Relaxed structures: GaRu on amorphous ZrO2

The learned potential PET-MAD made the oxide and the electrode by melting and quenching. DFT then relaxed the atoms toward forces of 0.1 eV/Å.

A periodic stack of oxide and electrode (Ga38O84Ru37Zr42), relaxed in r2SCAN:
201
Lattice="10.5 0 0 0 10.5 0 0 0 26.239" pbc="T T T"
Zr 2.134 8.005 0.074
Zr 9.548 0.382 0.22
Zr 1.999 2.824 0.253
Zr 7.359 3.152 0.456
Zr 9.682 5.893 0.705
O 0.708 9.598 0.763
O 5.934 10.135 1.021
O 0.512 1.673 1.113
O 3.205 4.21 1.125
O 3.251 9.342 1.089
O 0.648 4.269 1.203
O 3.197 1.471 1.341
O 3.463 6.775 1.322
O 0.87 6.874 1.287
O 5.822 4.757 1.472
O 6.038 7.608 1.546
O 5.842 2.112 1.555
O 8.471 1.758 1.712
O 8.528 4.469 1.699
O 8.596 9.71 1.81
Zr 1.817 0.227 2.152
O 8.896 6.967 2.261
Zr 2.1 5.45 2.38
Zr 7.008 0.412 2.565
Zr 4.237 8.336 2.623
Zr 10.079 2.971 2.659
Zr 7.003 6.171 2.65
Zr 5.233 3.322 3.102
O 1.172 1.916 3.443
Zr 9.254 8.611 3.46
O 5.515 9.697 3.626
O 3.002 9.847 3.619
O 0.516 4.737 3.674
O 3.605 4.637 3.765
O 5.322 6.997 3.806
O 2.631 7.209 3.755
O 0.428 9.883 3.865
O 6.497 1.818 4.01
O 6.567 4.604 4.048
O 3.909 2.079 4.158
O 7.761 7.427 4.318
O 9.235 2.236 4.389
O 7.983 9.983 4.358
O 0.059 7.563 4.858
Zr 1.805 8.723 5.074
Zr 6.329 8.529 5.187
Zr 4.204 0.341 5.269
Zr 0.385 1.294 5.312
Zr 4.01 6.319 5.287
Zr 0.161 5.665 5.495
Zr 3.083 3.374 5.576
O 4.051 8.555 5.575
Zr 7.672 1.294 5.699
O 2.21 5.301 5.841
O 2.13 0.117 5.878
O 8.853 5.199 6.03
O 1.24 2.84 6.132
Zr 6.927 4.789 6.134
O 6.074 10.395 6.144
O 4.684 4.573 6.202
O 5.978 6.759 6.286
O 9.418 0.783 6.623
O 7.087 2.891 6.629
O 4.022 1.889 6.67
Ru 1.867 6.089 7.736
Ga 3.401 8.093 7.754
Ru 4.83 5.955 7.972
Ru 1.989 10.012 7.99
Ga 3.648 1.318 8.408
Ga 10.356 4.973 8.517
Ga 10.072 1.491 8.759
Ga 0.653 7.917 8.828
Ga 6.762 4.905 9.12
Ru 8.691 3.455 9.337
Ga 5.678 7.848 9.408
Ga 4.172 3.93 9.522
Ga 6.607 1.96 9.944
Ga 8.56 9.704 9.855
Ga 3.045 6.242 9.987
Ga 3.55 9.836 10.025
Ru 0.51 10.095 10.074
Ru 8.539 6.051 10.47
Ru 6.207 10.038 10.527
Ru 4.24 1.76 10.697
Ru 0.645 6 10.685
Ga 1.722 1.817 10.898
Ru 5.296 5.782 10.917
Ru 8.736 1.514 11.207
Ga 1.84 8.128 11.443
Ga 10.094 3.72 11.526
Ru 7.38 4.006 11.574
Ru 2.542 4.153 11.605
Ru 7.144 7.677 11.562
Ga 9.716 7.918 11.651
Ru 4.378 8.142 11.693
Ga 0.065 0.244 12.428
Ga 4.943 3.781 12.38
Ru 2.51 10.383 12.364
Ga 7.82 10.056 12.467
Ru 6.381 1.771 12.786
Ga 3.488 6.174 12.932
Ga 5.059 10.172 12.865
Ru 8.654 5.583 13.065
Ru 0.848 5.225 13.274
Ru 1.09 2.523 13.373
Ru 6.032 6.298 13.419
Ga 3.639 1.776 13.611
Ga 8.825 1.921 13.707
Ru 0.609 8.256 13.674
Ru 8.24 8.005 13.906
Ga 3.168 8.543 14.045
Ga 7.042 3.869 14.165
Ru 3.314 4.164 14.319
Ru 9.553 10.142 14.61
Ru 6.913 10.479 14.708
Ru 1.552 0.088 14.79
Ru 9.495 3.964 14.892
Ru 1.81 6.536 15.261
Ga 6.018 8.286 15.287
Ga 9.796 6.549 15.405
Ru 4.161 10.391 15.449
Ru 5.591 2.125 15.547
Ru 4.285 6.653 15.604
Ru 7.414 6.059 15.739
Ga 1.164 4.209 15.812
Ga 0.27 1.899 15.97
Ga 5.406 4.519 16.042
Ru 2.825 2.25 16.076
Ru 8.277 1.531 16.22
Ga 0.628 8.605 16.312
Ru 8.223 8.929 16.511
Ga 7.864 3.865 16.86
Ga 3.146 4.848 17.031
Ga 3.204 8.398 16.955
Ga 6.433 0.047 17.179
Ru 1.996 0.005 17.427
Ga 9.868 10.493 17.449
Ga 4.272 1.161 17.661
Ga 7.416 7.125 17.917
O 1.632 0.667 19.425
O 6.716 7.077 19.643
O 9.993 6.506 19.864
O 2.571 7.438 19.867
Zr 2.604 9.377 20.045
O 4.573 9.918 20.049
O 1.271 4.256 20.08
O 4.4 5.082 20.293
O 6.766 0.709 20.386
O 9.745 2.615 20.408
O 7.767 4.355 20.372
Zr 1.268 2.212 20.523
Zr 6.36 8.954 20.519
Zr 2.562 5.637 20.748
Zr 9.704 4.795 20.833
Zr 6.141 5.567 20.946
Zr 7.854 2.239 21.083
O 3.219 2.211 21.242
Zr 10.016 7.814 21.339
O 8.254 8.874 21.295
O 0.901 9.344 21.282
Zr 4.912 1.056 21.432
O 5.949 2.918 21.574
O 5.253 7.586 21.707
O 1.161 6.599 22.137
O 8.89 6.223 22.254
O 3.285 9.914 22.288
O 6.033 9.949 22.445
O 8.808 0.945 22.501
O 1.16 1.549 22.558
O 0.017 4.048 22.59
O 2.746 4.614 22.627
O 6.286 5.341 22.939
O 8.063 3.194 23.037
Zr 2.901 2.687 23.344
O 9.982 8.735 23.344
Zr 8.172 9.693 23.287
Zr 1.232 9.948 23.251
O 4.707 1.758 23.351
Zr 4.612 8.648 23.386
Zr 9.874 2.39 23.723
Zr 6.083 3.37 23.675
Zr 1.167 5.419 23.784
O 7.053 7.997 23.887
Zr 7.91 6.129 24.082
O 2.381 8.744 24.42
O 0.051 0.518 24.627
O 1.277 3.406 24.645
O 4.278 3.989 24.74
O 9.906 5.677 24.888
O 5.148 9.814 24.939
O 2.924 1.506 25.118
O 7.032 4.585 25.238
O 4.978 7.231 25.165
O 6.282 2.04 25.319
O 2.42 6.12 25.26
O 8.057 9.961 25.345
O 9.008 2.401 25.569
O 8.038 6.959 26.042
Zr 6.594 8.515 26.012
Zr 4.75 0.932 26.089
Zr 4.439 5.492 26.073

A periodic stack of oxide and electrode (Ga38O84Ru37Zr42), relaxed in r2SCAN:
201
Lattice="10.5 0 0 0 10.5 0 0 0 25.8285" pbc="T T T"
O 10.036 8.265 0
Zr 0.208 10.253 0.096
Zr 6.168 8.511 0.383
Zr 7.516 1.704 0.484
Zr 3.634 0.115 0.601
Zr 3.265 3.586 0.697
O 7.078 3.776 0.816
O 9.371 2.412 1.12
O 5.399 6.706 1.145
O 6.625 10.489 1.079
O 9.822 4.939 1.202
O 1.478 2.909 1.29
O 1.81 0.173 1.49
Zr 9.284 6.908 1.464
O 4.424 8.996 1.538
O 4.223 1.745 1.848
O 7.702 8.32 1.777
O 1.807 7.597 1.858
O 9.996 10.055 2.038
O 3.651 4.935 2.14
Zr 8.49 3.767 2.55
Zr 3.701 7.235 2.494
O 7.458 1.8 2.65
O 7.954 5.796 2.706
Zr 8.012 10.075 2.754
Zr 1.168 1.926 3.001
Zr 0.975 8.84 3.202
O 9.809 7.559 3.343
Zr 5.416 1.502 3.619
O 10.185 3.084 3.675
O 3.047 8.78 3.763
O 6.312 10.17 3.847
O 5.586 3.516 3.952
O 1.185 0.236 4.134
O 2.487 2.957 4.099
Zr 3.767 4.591 4.216
O 4.844 6.523 4.206
O 2.324 6.055 4.262
O 8.19 4.164 4.606
Zr 8.287 6.384 4.637
O 8.932 10.302 4.592
O 3.93 1.026 4.998
O 7.342 8.068 5.311
O 6.622 1.605 5.488
O 0.951 8.553 5.451
O 9.964 5.878 5.642
Zr 3.256 9.639 5.556
Zr 9.96 3.727 5.757
Zr 7.175 10.195 5.859
Zr 6.504 3.587 5.959
O 6.769 5.678 6.008
Zr 1.49 6.486 6.002
Zr 5.496 7.273 6.018
Zr 0.097 10.44 5.965
O 0.4 1.969 6.097
O 4.328 3.824 6.135
O 5.222 9.328 6.09
O 1.552 4.306 6.245
Zr 2.583 2.355 6.276
O 3.373 7.581 6.388
O 2.081 0.274 6.747
O 8.39 3.33 6.972
O 8.916 10.287 7.078
Ru 4.282 3.243 8.216
Ru 1.835 5.01 8.325
Ga 3.503 7.124 8.354
Ga 6.119 9.332 8.594
Ga 9.998 5.343 8.834
Ga 8.733 0.067 8.92
Ga 4.029 0.829 8.923
Ga 8.109 2.981 8.881
Ga 6.164 4.84 8.93
Ga 1.143 7.301 9.334
Ru 6.458 1.075 9.435
Ru 5.704 7.183 9.537
Ga 8.552 7.561 9.548
Ga 1.433 0.535 9.579
Ru 2.512 2.744 9.946
Ru 0.032 3.123 9.893
Ga 3.723 5.172 10.091
Ru 2.932 9.014 10.074
Ru 10.395 9.264 10.239
Ru 8.17 5.171 10.403
Ga 5.101 2.902 10.704
Ru 8.746 1.563 10.945
Ru 7.539 9.505 10.902
Ru 4.986 9.777 10.949
Ru 1.376 5.009 11.027
Ru 3.608 1.119 11.715
Ru 5.593 5.194 11.766
Ga 7.115 7.15 11.755
Ru 1.825 7.342 11.807
Ga 4.388 7.422 11.763
Ru 0.684 1.444 11.927
Ga 9.91 6.598 11.861
Ru 6.407 1.13 12.133
Ga 7.303 3.435 12.081
Ru 9.892 3.827 12.175
Ga 1.715 9.764 12.227
Ga 9.408 10.067 12.371
Ga 2.222 3.326 12.603
Ru 3.274 5.645 13.187
Ga 6.341 9.206 13.235
Ru 4.593 3.062 13.297
Ru 8.113 5.483 13.352
Ga 8.949 1.81 13.559
Ru 8.674 8.122 13.618
Ru 3.625 8.89 13.7
Ru 0.731 5.256 13.823
Ru 2.562 1.006 13.94
Ga 0.835 7.908 13.991
Ru 5.111 0.615 14.239
Ru 0.608 2.727 14.45
Ga 5.619 5.08 14.399
Ru 0.175 0.023 14.467
Ru 6.881 2.71 14.602
Ru 7.821 0.075 15.009
Ga 8.975 4.062 15.19
Ga 7.179 7.005 15.161
Ga 3.726 7.168 15.465
Ru 2.971 4.603 15.551
Ru 9.876 6.422 15.596
Ga 3.99 2.34 15.721
Ru 5.83 9.058 15.839
Ga 9.376 8.849 16.039
Ru 1.459 8.866 16.139
Ga 3.595 10.072 16.121
Ru 1.697 1.323 16.338
Ga 6.188 1.1 16.548
Ga 9.607 1.21 16.514
Ga 0.754 4.059 16.556
Ga 6.668 3.878 16.701
Ru 5.643 6.121 16.909
Ga 1.588 6.529 16.854
Ga 8.169 6.188 17.361
Ga 4.138 4.337 17.664
Ga 5.335 8.201 18.109
Ga 1.515 10.16 18.162
O 0.26 3.711 18.605
O 1.668 6.236 18.924
O 8.899 6.354 19.255
O 7.753 2.033 19.421
O 4.382 3.719 19.434
O 0.278 0.319 19.543
O 6.487 8.904 19.521
O 2.94 9.622 19.503
Zr 9.781 2.137 19.564
Zr 0.008 5.301 19.768
Zr 2.843 7.538 19.896
O 5.414 1.126 20.225
Zr 7.224 0.108 20.273
Zr 6.218 3.281 20.309
O 2.44 2.099 20.498
Zr 7.527 7.192 20.522
O 8.706 8.886 20.651
Zr 3.579 0.492 20.839
O 9.46 3.812 20.893
Zr 2.948 3.974 20.941
O 6.893 5.103 20.92
O 3.817 6.119 20.896
O 1.345 8.175 21.199
Zr 10.426 9.732 21.235
O 9.147 0.97 21.38
O 1.274 5.175 21.38
O 6.025 7.528 21.866
O 4.704 3.927 22
O 6.979 2.653 22.133
O 3.891 9.103 22.051
O 1.692 0.075 22.238
O 6.833 10.381 22.217
O 8.613 6.563 22.323
Zr 8.381 4.347 22.632
O 4.145 1.292 22.724
Zr 5.058 5.984 22.656
O 2.284 3.443 22.926
Zr 2.216 8.58 23.185
Zr 5.659 9.07 23.236
O 9.716 9.629 23.23
Zr 8.331 0.863 23.377
O 3.123 6.661 23.367
Zr 1.438 5.429 23.486
Zr 2.193 1.533 23.603
O 0.656 7.345 23.633
Zr 5.246 2.74 23.658
O 6.608 4.761 23.672
O 8.89 2.771 23.987
O 10.005 4.942 23.972
Zr 9.074 7.719 24.033
O 5.526 7.124 24.368
O 7.395 8.941 24.375
O 6.562 1.526 24.508
O 2.08 9.879 24.812
O 0.672 1.648 24.878
O 4.795 9.677 24.921
O 3.574 1.878 25.138
O 4.642 4.232 25.078
O 1.811 4.529 25.285
O 8.861 0.454 25.357
O 7.988 6.595 25.544
Zr 10.428 3.534 25.59
Zr 6.294 5.412 25.705

A periodic stack of oxide and electrode (Ga38O84Ru37Zr42), relaxed in r2SCAN:
201
Lattice="10.5 0 0 0 10.5 0 0 0 26.3785" pbc="T T T"
Zr 2.024 5.668 0.081
Zr 7.847 2.666 0.278
O 0.627 0.97 0.459
O 4.467 6.815 0.7
O 5.945 1.893 0.808
Zr 2.046 2.439 0.763
O 6.37 4.514 0.945
O 8.39 0.824 1.007
O 2.162 7.505 1.159
O 7.768 6.743 1.299
O 6.534 9.144 1.257
O 0.257 5.897 1.391
O 9.355 9.087 1.688
Zr 4.773 3.689 1.834
O 2.476 4.324 1.759
O 3.471 1.498 1.882
Zr 5.329 0.293 2.112
Zr 9.001 5.226 2.056
O 3.902 9.219 2.122
Zr 10.024 0.64 2.215
O 8.757 3.097 2.191
Zr 0.445 7.769 2.387
O 1.045 2.049 2.68
Zr 3.848 7.313 2.909
Zr 7.605 8.259 2.873
O 1.028 9.8 2.912
O 5.516 2.505 3.232
O 9.334 6.965 3.244
O 4.347 5.258 3.308
O 6.881 10.286 3.354
O 5.91 7.302 3.487
Zr 2.408 0.779 3.617
O 1.824 6.789 3.67
O 10.392 4.367 3.822
Zr 1.89 4.438 3.928
O 7.672 4.764 3.956
O 9.302 1.06 4.103
O 4.334 0.385 4.24
O 2.932 2.75 4.437
Zr 8.865 3.059 4.379
Zr 6.146 5.673 4.793
O 3.676 8.115 4.794
O 8.206 8.666 4.784
Zr 7.532 0.131 5.223
Zr 4.949 2.454 5.2
O 7.14 2.153 5.361
O 1.876 0.158 5.511
O 2.173 5.224 5.738
O 5.192 4.289 5.8
Zr 2.004 7.174 5.827
O 10.122 2.693 6.095
Zr 4.061 9.776 6.11
O 6.043 9.834 6.225
O 7.079 6.675 6.312
O 0.084 7.5 6.293
Zr 0.233 0.759 6.526
Zr 8.72 7.994 6.623
O 9.072 10.148 6.598
O 4.122 1.34 6.79
O 2.793 8.535 7.112
Ga 10.474 3.251 7.916
Ga 6.122 7.372 7.99
Ga 2.902 1.914 8.093
Ru 3.917 7.936 8.757
Ga 1.363 5.529 8.898
Ru 0.729 1.143 9.069
Ga 0.029 8.924 9.197
Ga 8.816 0.183 9.262
Ga 7.926 5.848 9.406
Ru 8.003 8.307 9.446
Ga 3.946 5.559 9.494
Ga 5.642 9.512 9.536
Ga 2.405 9.888 9.527
Ga 8.15 2.634 9.72
Ru 9.871 4.299 9.944
Ru 2.507 3.37 9.969
Ga 4.694 2.161 10.303
Ru 1.671 7.511 10.381
Ru 6.806 0.873 10.709
Ga 9.797 6.885 10.68
Ru 5.741 6.841 10.914
Ga 0.318 2.347 11.343
Ru 3.823 8.711 11.267
Ga 7.036 4.641 11.408
Ga 1.744 5.205 11.532
Ru 2.579 0.905 11.71
Ga 7.542 9.156 11.718
Ru 4.243 4.402 11.756
Ga 1.21 9.484 12.036
Ga 4.891 0.172 12.25
Ru 8.348 2.644 12.295
Ru 9.944 4.885 12.544
Ru 8.071 6.815 12.494
Ru 5.754 2.717 12.581
Ru 3.406 6.772 12.71
Ru 0.628 7.191 12.801
Ru 2.205 3.069 12.91
Ga 9.461 0.57 13.217
Ru 5.605 8.296 13.194
Ru 5.787 5.711 13.351
Ru 6.993 0.357 13.525
Ru 3.032 9.401 13.878
Ru 10.319 2.869 14.074
Ga 7.986 4.758 14.07
Ru 4.017 1.669 14.181
Ru 1.378 5.161 14.201
Ru 1.501 0.952 14.257
Ga 7.981 8.543 14.285
Ru 0.055 9.123 14.281
Ga 4.049 4.357 14.383
Ga 7.674 2.292 14.855
Ru 9.679 6.532 14.971
Ga 4.579 7.076 15.09
Ga 1.847 7.403 15.128
Ga 5.118 10 15.13
Ru 2.2 3.139 15.519
Ru 9.424 0.627 15.837
Ru 6.286 4.173 15.844
Ru 9.447 4.011 16.039
Ga 7.58 6.207 16.323
Ru 3.213 0.747 16.403
Ga 1.253 9.77 16.437
Ru 6.568 8.517 16.519
Ga 9.279 8.488 16.473
Ga 0.938 5.231 16.703
Ru 3.429 5.42 16.676
Ru 6.197 1.275 16.754
Ru 3.362 8.416 16.829
Ga 0.59 1.981 16.87
Ga 4.304 2.99 16.945
Ga 7.849 3.054 17.507
Ga 7.958 10.286 17.649
Ga 5.26 6.721 17.671
Ga 4.855 9.963 17.832
Ga 2.21 6.983 18.374
Zr 6.378 1.483 19.421
O 7.718 3.046 19.447
O 8.028 0.205 19.522
O 5.415 6.532 19.629
O 2.611 4.829 19.981
Zr 4.502 4.735 20.11
O 1.34 7.157 20.069
O 4.869 2.726 20.209
O 0.348 10.216 20.429
Zr 5.543 8.396 20.483
O 5.392 0.007 20.568
O 7.642 8.225 20.557
O 0.192 3.248 20.691
O 9.427 5.468 20.86
Zr 0.944 5.178 21.028
Zr 8.946 9.857 21.104
Zr 8.641 3.493 21.173
O 2.704 0.228 21.346
Zr 1.708 8.837 21.318
O 3.745 8.13 21.406
Zr 0.939 1.462 21.604
O 7.041 5.001 21.557
O 9.242 1.408 21.845
Zr 4.273 1.413 21.852
O 2.618 2.692 21.929
Zr 8.155 6.739 21.867
O 9.87 8.105 21.944
O 6.725 2.317 22.094
O 4.443 5.143 22.119
O 6.032 7.681 22.454
O 7.695 10.001 22.76
O 1.868 7.434 22.9
O 0.968 4.727 22.984
O 0.775 9.973 22.994
Zr 6.133 4.11 23.209
Zr 3.862 6.823 23.176
O 8.564 3.755 23.267
O 4.861 0.351 23.514
O 0.776 2.1 23.525
Zr 7.957 1.467 23.592
O 4.432 2.898 23.582
O 9.068 6.471 23.706
Zr 2.426 3.449 23.91
Zr 6.095 9.218 23.895
Zr 0.138 7.981 23.971
O 6.001 5.608 24.482
Zr 9.888 4.729 24.567
O 3.047 5.487 24.618
O 4.392 8.141 24.609
Zr 0.728 0.499 24.848
O 6.671 2.768 24.812
O 6.958 0.241 25.095
O 9.199 1.872 25.121
O 9.696 9.43 25.076
O 2.593 1.588 25.168
Zr 4.871 1.652 25.343
O 0.545 6.437 25.254
O 7.091 8.069 25.253
O 1.815 9.223 25.343
O 1.141 3.875 25.693
O 3.899 3.301 26.314
O 8.831 4.514 26.269
Zr 6.274 6.382 26.321
O 4.533 10.416 26.335
Zr 3.443 8.774 26.373
Zr 8.086 9.54 26.368

A periodic stack of oxide and electrode (Ga38O84Ru37Zr42), relaxed in r2SCAN:
201
Lattice="10.5 0 0 0 10.5 0 0 0 26.1452" pbc="T T T"
O 4.262 2.474 0.093
O 2.321 0.292 0.405
O 4.761 8.961 0.416
Zr 6.797 5.702 0.489
Zr 3.408 7.337 0.483
Zr 8.819 8.951 0.489
Zr 9.722 3.985 0.599
O 8.305 2.294 0.652
O 0.955 2.682 0.824
Zr 6.233 2.359 1.021
O 1.645 8.143 1.039
O 10.295 10.472 1.135
O 0.566 5.266 1.174
O 7.219 7.801 1.228
O 4.991 6.324 1.332
O 5.196 0.758 1.664
O 7.747 10.181 1.845
O 3.033 3.949 1.92
O 6.109 4.221 1.904
O 9.713 7.9 1.926
O 8.297 5.386 1.983
Zr 5.853 9.393 2.22
Zr 1.63 9.823 2.231
Zr 9.13 1.181 2.525
Zr 0.826 6.663 2.55
O 9.641 3.21 2.7
O 2.993 6.818 2.681
Zr 4.332 5.125 2.885
O 3.523 9.791 3.019
O 7.208 2.047 3.069
Zr 1.44 3.066 3.075
Zr 8.153 7.221 3.201
O 0.767 0.981 3.274
Zr 7.585 4.043 3.5
O 6.105 7.891 3.609
O 1.446 4.944 3.836
O 1.269 8.494 3.768
O 9.941 6.512 4.045
O 3.131 2.437 4.136
O 5.511 4.007 4.188
O 5.971 10.418 4.173
O 8.986 0.759 4.507
O 7.512 5.765 4.578
Zr 3.882 0.569 4.681
Zr 2.998 7.61 4.719
O 3.899 5.779 4.851
O 8.325 8.38 4.882
O 0.546 2.897 5.119
Zr 7.086 1.388 5.22
Zr 0.362 0.883 5.532
O 7.806 3.316 5.455
Zr 6.328 8.683 5.566
O 4.257 8.915 5.572
O 2.22 0.3 5.668
Zr 4.286 3.744 5.793
Zr 0.957 4.771 5.823
Zr 10.035 7.649 5.845
O 5.09 1.793 5.855
O 1.518 6.886 5.902
O 10.373 9.558 6.419
Zr 7.527 5.227 6.563
O 9.648 5.544 6.551
O 7.095 10.355 6.575
O 2.55 4.13 6.733
O 6.324 6.991 6.668
O 5.697 4.314 7.105
Ga 9.627 1.724 8.205
Ga 10.01 9.23 8.278
Ru 9.106 6.797 8.374
Ga 7.04 0.146 8.488
Ga 6.184 7.183 8.591
Ga 5.922 3.956 8.963
Ga 4.013 0.951 9.227
Ga 0.754 6.31 9.412
Ru 1.031 0.52 9.544
Ga 9.148 4.551 9.602
Ru 5.302 9.396 9.722
Ru 7.748 2.44 9.787
Ru 8.016 8.409 9.91
Ga 2.656 9.064 9.853
Ga 2.209 2.657 10.038
Ga 3.313 4.957 10.025
Ru 8.98 0.12 10.216
Ru 7.08 5.697 10.408
Ru 4.423 7.137 10.405
Ru 0.167 8.514 10.576
Ga 10.117 2.455 10.743
Ru 4.768 2.821 10.794
Ru 6.222 0.694 10.956
Ru 0.89 4.503 11.122
Ru 2.192 6.989 11.353
Ru 9.389 6.415 11.467
Ru 2.938 0.662 11.575
Ga 6.364 7.896 11.804
Ru 0.323 0.223 12.013
Ga 7.214 3.549 12.018
Ga 5.084 5.344 12.046
Ru 3.874 9.099 12.294
Ru 8.465 1.379 12.419
Ru 8.879 8.915 12.423
Ru 2.978 3.857 12.577
Ga 4.825 1.449 13.02
Ru 0.878 2.399 13.02
Ru 9.653 4.293 13.101
Ru 7.39 5.861 13.124
Ru 0.908 8.444 13.078
Ru 6.486 10.035 13.141
Ga 1.262 5.693 13.325
Ga 2.145 0.037 13.905
Ru 5.401 3.69 13.898
Ga 3.083 7.417 13.979
Ru 9.622 6.864 14.089
Ru 3.046 2.336 14.549
Ga 7.424 8.091 14.48
Ga 9.111 10.413 14.493
Ga 7.028 1.548 14.556
Ga 4.551 9.428 14.645
Ga 5.58 6.066 14.803
Ga 7.83 4.149 14.92
Ru 3.284 5.048 14.871
Ru 9.569 2.311 15.01
Ga 0.581 4.284 15.403
Ga 0.717 9.181 15.62
Ru 1.186 6.721 15.772
Ga 1.251 1.721 16.097
Ru 6.42 9.931 16.15
Ga 4.732 1.409 16.26
Ru 4.219 7.514 16.258
Ru 8.914 8.832 16.449
Ga 4.752 3.909 16.544
Ru 2.876 10.306 16.48
Ru 6.873 2.63 16.702
Ga 9.45 6.408 16.862
Ga 6.723 7.5 17.026
Ga 2.657 5.329 17.315
Ru 10.33 0.32 17.502
Ga 9.291 2.606 17.481
Ga 2.164 8.114 17.531
Ga 7.667 4.802 17.626
Ga 4.766 9.37 17.805
Ga 7.832 0.429 17.865
O 0.561 0.14 19.369
Zr 2.59 0.319 19.376
O 2.01 8.044 19.42
O 0.869 4.062 19.635
O 7.544 5.15 19.578
O 3.16 2.157 19.701
O 4.403 9.661 19.677
O 7.459 0.413 20.049
Zr 2.782 4.059 20.023
Zr 9.552 4.623 20.146
O 4.112 5.739 20.124
O 9.973 6.613 20.104
O 5.918 7.699 20.342
Zr 9.565 0.937 20.519
O 8.554 2.767 20.503
Zr 3.732 7.684 20.497
Zr 0.446 8.075 20.848
Zr 6.206 5.782 20.872
Zr 6.146 9.708 21.031
O 9.574 9.528 21.304
O 2.131 9.919 21.277
Zr 6.793 2.276 21.452
O 5.569 3.921 21.532
O 5.443 0.886 21.745
O 0.376 1.852 21.749
O 2.258 4.366 22.037
O 2.168 7.393 22.027
O 4.424 8.782 22.107
O 9.758 4.543 22.191
O 7.398 5.82 22.618
O 8.286 0.864 22.697
O 4.755 6.337 22.704
O 10.111 7.617 22.766
O 6.988 8.932 22.874
Zr 0.758 3.294 22.984
Zr 2.545 9.37 23.104
O 7.131 3.085 23.281
Zr 9.038 9.377 23.323
Zr 2.693 5.845 23.572
Zr 9.283 5.995 23.643
Zr 5.801 4.637 23.715
Zr 5.336 8.081 23.801
O 0.839 10.06 24.008
O 3.88 4.242 24.149
O 0.78 5.227 24.115
O 4.148 10.1 24.129
O 1.907 2.314 24.51
O 3.25 7.744 24.452
Zr 7.969 1.792 24.56
O 9.886 2.671 24.749
O 5.971 6.504 24.924
O 8.762 7.948 24.863
O 9.042 0.04 25.103
O 6.309 1.064 25.439
Zr 0.596 0.966 25.496
O 8.686 5.251 25.471
O 6.403 3.942 25.586
O 2.782 5.664 25.779
Zr 4.268 0.44 25.915
Zr 2.712 3.63 25.98
